Relaxed structures from a DFT study of N on O's site in amorphous In-Ga-Zn oxide (In:Ga:Zn = 10:1:1)

They can include metastable forms and reference structures, such as a clean host or a free molecule. Learned potentials proposed many of the starting structures, and made any amorphous part.

A periodic cell (Ga6In60NO104Zn6, charge -1), relaxed in HSE06:
177
Lattice="13.4252 0 0 0 13.4252 0 0 0 13.4252" pbc="T T T"
O 6.264 10.215 0.043
In 10.419 3.36 0.216
O 11.392 12.537 0.188
O 5.808 0.333 0.267
O 12.395 3.839 0.447
In 0.424 2.338 0.589
O 1.928 0.474 0.743
O 0.858 6.123 0.718
In 9.083 6.128 0.718
O 2.82 9.216 0.775
O 9.926 1.465 0.883
O 11.051 6.933 1.005
In 2.645 7.143 0.959
In 3.961 13.156 1.177
In 6.166 2.266 1.296
O 3.905 5.466 1.404
O 0.952 11.157 1.489
In 7.272 12.761 1.514
In 3.053 3.628 1.566
O 4.178 1.956 1.732
In 5.877 6.017 1.738
O 10.478 9.725 1.742
O 9.441 4.342 1.806
In 12.376 10.613 1.752
In 12.963 5.11 1.927
In 11.108 0.232 2.032
In 5.651 9.848 2.078
O 13.022 1.261 2.204
O 1.129 3.56 2.258
O 5.53 11.957 2.33
O 6.269 4.042 2.515
O 5.281 7.797 2.501
O 7.277 1.17 2.627
O 7.891 6.365 2.649
In 0.951 13.056 2.595
In 2.251 9.979 2.732
O 8.995 12.416 2.655
In 11.226 7.877 2.84
O 2.88 12.202 2.83
O 2.288 7.679 2.968
O 7.511 9.554 2.961
O 12.312 12.269 3.015
O 12.897 9.041 3.054
In 8.179 4.316 3.406
In 9.348 10.47 3.42
O 12.589 6.352 3.484
O 12.003 3.692 3.727
Ga 7.899 7.901 3.669
O 4.213 9.889 3.696
In 0.295 2.487 3.968
In 8.549 0.592 4.099
O 10.604 0.867 4.085
O 1.706 0.98 4.142
O 9.666 8.348 4.086
Zn 5.28 4.05 4.219
In 0.658 7.824 4.335
In 3.943 7.806 4.281
In 4.082 11.956 4.489
O 3.612 3.308 4.602
O 1.644 9.631 4.72
Zn 10.771 2.698 4.807
O 8.784 2.817 4.846
O 4.567 5.812 4.822
O 4.694 0.559 5.016
Ga 3.198 1.605 5.089
O 0.938 4.165 5.062
O 10.25 11.301 5.067
O 6.908 4.573 5.225
In 11.665 12.783 5.166
In 12.553 5.102 5.277
O 7.242 7.53 5.323
O 0.095 12.087 5.425
In 2.708 4.981 5.608
O 2.304 7.06 5.648
O 12.686 1.358 5.906
O 8.005 13.176 5.853
O 13.1 6.945 5.962
O 8.004 9.973 5.973
O 5.389 11.464 6.002
O 2.692 12.085 6.19
O 4.68 8.086 6.326
Ga 7.819 3.433 6.377
O 11.175 3.965 6.432
In 5.969 6.248 6.391
In 6.082 9.574 6.391
In 6.126 0.198 6.504
In 1.007 10.498 6.481
In 1.022 0.084 6.601
O 10.425 7.005 6.571
O 2.288 1.69 6.718
In 8.792 8.204 6.737
In 9.101 11.467 6.841
Ga 12.016 7.877 7.082
O 6.77 2.18 7.216
O 8.552 4.632 7.548
In 2.776 7.777 7.535
O 10.865 12.476 7.518
In 12.236 2.514 7.613
N 12.872 9.419 7.592
O 2.811 5.041 7.681
O 0.173 4.112 7.813
In 3.911 11.361 7.756
In 10.472 5.409 7.924
O 2.502 9.784 7.904
O 7.059 7.502 7.953
O 9.748 9.506 8.129
Zn 12.08 11.123 8.139
O 0.51 12.113 8.107
O 5.735 4.941 8.17
In 1.925 3.024 8.309
O 5.26 12.998 8.251
O 5.674 10.15 8.421
O 12.143 6.766 8.659
O 8.274 12.159 8.654
O 10.735 1.751 8.918
O 0.261 1.688 8.978
O 3.807 2.428 8.954
In 5.916 2.885 9.029
In 7.58 5.746 9.111
In 0.419 5.559 9.201
O 4.086 7.336 9.211
In 9.849 13.303 9.227
O 1.4 7.42 9.295
Zn 6.515 11.783 9.277
In 3.971 5.246 9.426
O 10.883 4.321 9.629
O 9.398 6.687 9.627
In 5.904 8.46 9.645
O 3.152 12.066 9.611
In 13.054 8.604 9.714
In 4.027 0.486 9.763
In 1.255 11.337 9.861
O 7.62 3.822 10.15
In 9.622 8.838 10.051
O 12.567 10.63 10.067
O 5.855 1.278 10.318
In 9.503 2.914 10.311
O 2.08 4.434 10.252
In 12.398 1.481 10.572
O 6.446 6.498 10.73
O 8.731 0.928 10.836
In 2.896 8.141 10.821
O 7.621 9.11 10.762
O 11.261 13.091 10.804
O 4.799 4.053 10.935
In 10.984 5.915 11.009
O 13.052 5.609 11.126
O 11.352 8.028 11.103
O 1.461 9.575 11.098
O 4.611 9.297 11.178
O 6.265 11.824 11.226
Zn 3.162 3.023 11.406
O 3.002 1.097 11.453
O 9.94 10.322 11.739
O 10.861 2.307 11.804
O 0.837 12.12 11.834
In 6.881 0.617 11.905
In 6.57 4.472 11.913
In 11.971 11.406 11.907
Zn 7.385 7.496 12.06
O 0.202 1.412 12.191
In 7.924 10.695 12.204
Ga 4.964 10.798 12.195
Ga 1.657 0.27 12.338
In 1.255 5.268 12.286
O 2.782 6.718 12.263
O 9.724 4.971 12.414
In 10.033 0.348 12.525
O 7.02 2.7 12.901
In 1.685 10.515 13.021
O 3.568 11.704 12.982
O 8.256 12.644 13.03
O 2.124 3.498 13.063
O 8.831 7.968 13.146
In 10.791 8.721 13.152
O 12.594 9.854 13.187
O 6.952 5.881 13.399
